Relaxed surfaces of Ti2GaN (P63/mmc)

Miller indices refer to the conventional cell with roughly a = 3.0 Å, c = 13.3 Å. A slab's termination, or an adsorbate's site, needn't be the most stable one. Unless it was free, the lattice is the bulk crystal's, which may come from another functional.

A (10-10) slab (6 Ga, 6 N and 12 Ti atoms), relaxed in RPBE:
24
Lattice="3.033 0 0 0 13.4558 0 0 0 23.4556" pbc="T T F"
Ga 1.517 3.364 7.488
Ti 0 1.198 8.399
Ti 0 5.53 8.399
N 1.517 6.763 9.016
N 1.517 13.421 9.016
Ti 0 7.808 9.971
Ti 0 12.376 9.971
Ga 0 3.364 10.098
Ga 1.517 10.092 10.758
Ti 1.517 1.172 10.867
Ti 1.517 5.556 10.867
N 0 0 11.728
N 0 6.728 11.728
Ti 1.517 7.9 12.588
Ti 1.517 12.284 12.588
Ga 1.517 3.364 12.698
Ga 0 10.092 13.357
Ti 0 1.08 13.484
Ti 0 5.648 13.484
N 1.517 0.035 14.439
N 1.517 6.693 14.439
Ti 0 7.926 15.056
Ti 0 12.258 15.056
Ga 1.517 10.092 15.968

A (10-10) slab with CO added as an adsorbate (1 C, 12 Ga, 12 N, 1 O and 24 Ti atoms), relaxed in RPBE with the first 32 atoms held:
50
Lattice="6.0661 0 0 0 13.4558 0 0 0 23.4556" pbc="T T F"
Ga 1.517 3.364 6.238
Ga 4.55 3.364 6.238
Ti 0 1.198 7.149
Ti 3.033 1.198 7.149
Ti 0 5.53 7.149
Ti 3.033 5.53 7.149
N 1.517 6.763 7.766
N 4.55 6.763 7.766
N 1.517 13.421 7.766
N 4.55 13.421 7.766
Ti 0 7.808 8.721
Ti 3.033 7.808 8.721
Ti 0 12.376 8.721
Ti 3.033 12.376 8.721
Ga 0 3.364 8.848
Ga 3.033 3.364 8.848
Ga 1.517 10.092 9.508
Ga 4.55 10.092 9.508
Ti 1.517 1.172 9.617
Ti 4.55 1.172 9.617
Ti 1.517 5.556 9.617
Ti 4.55 5.556 9.617
N 0 0 10.478
N 3.033 0 10.478
N 0 6.728 10.478
N 3.033 6.728 10.478
Ti 1.517 7.9 11.338
Ti 4.55 7.9 11.338
Ti 1.517 12.284 11.338
Ti 4.55 12.284 11.338
Ga 1.517 3.364 11.448
Ga 4.55 3.364 11.448
Ga 0 10.073 12.116
Ga 3.033 10.084 12.092
Ti 0 1.094 12.229
Ti 3.033 1.09 12.23
Ti 0 5.643 12.226
Ti 3.033 5.634 12.224
N 1.517 0.053 13.183
N 4.548 0.053 13.183
N 1.522 6.683 13.173
N 4.544 6.683 13.173
Ti 3.033 7.884 13.824
Ti 0 12.29 13.794
Ti 3.033 12.278 13.793
Ti 0 7.874 13.918
Ga 1.521 10.129 14.655
Ga 4.545 10.13 14.652
C 6.053 8.007 16.008
O 6.045 8.012 17.178

A (10-10) slab with CO added as an adsorbate (1 C, 12 Ga, 12 N, 1 O and 24 Ti atoms), relaxed in RPBE with the first 32 atoms held:
50
Lattice="6.0661 0 0 0 13.4558 0 0 0 23.4556" pbc="T T F"
Ga 1.517 3.364 6.238
Ga 4.55 3.364 6.238
Ti 0 1.198 7.149
Ti 3.033 1.198 7.149
Ti 0 5.53 7.149
Ti 3.033 5.53 7.149
N 1.517 6.763 7.766
N 4.55 6.763 7.766
N 1.517 13.421 7.766
N 4.55 13.421 7.766
Ti 0 7.808 8.721
Ti 3.033 7.808 8.721
Ti 0 12.376 8.721
Ti 3.033 12.376 8.721
Ga 0 3.364 8.848
Ga 3.033 3.364 8.848
Ga 1.517 10.092 9.508
Ga 4.55 10.092 9.508
Ti 1.517 1.172 9.617
Ti 4.55 1.172 9.617
Ti 1.517 5.556 9.617
Ti 4.55 5.556 9.617
N 0 0 10.478
N 3.033 0 10.478
N 0 6.728 10.478
N 3.033 6.728 10.478
Ti 1.517 7.9 11.338
Ti 4.55 7.9 11.338
Ti 1.517 12.284 11.338
Ti 4.55 12.284 11.338
Ga 1.517 3.364 11.448
Ga 4.55 3.364 11.448
Ga 3.054 10.072 12.123
Ga 6.045 10.058 12.122
Ti 3.03 1.11 12.218
Ti 6.062 1.106 12.223
Ti 0.012 5.632 12.222
Ti 3.021 5.641 12.216
N 4.552 6.657 13.077
N 1.505 0.078 13.174
N 4.547 0.068 13.168
N 1.509 6.689 13.176
Ti 3.013 12.324 13.787
Ti 6.064 12.297 13.789
Ti 5.99 7.837 13.992
Ti 3.094 7.856 13.972
Ga 1.528 10.122 14.62
Ga 4.473 10.225 14.651
C 4.394 7.86 15.511
O 5.456 7.524 16.073
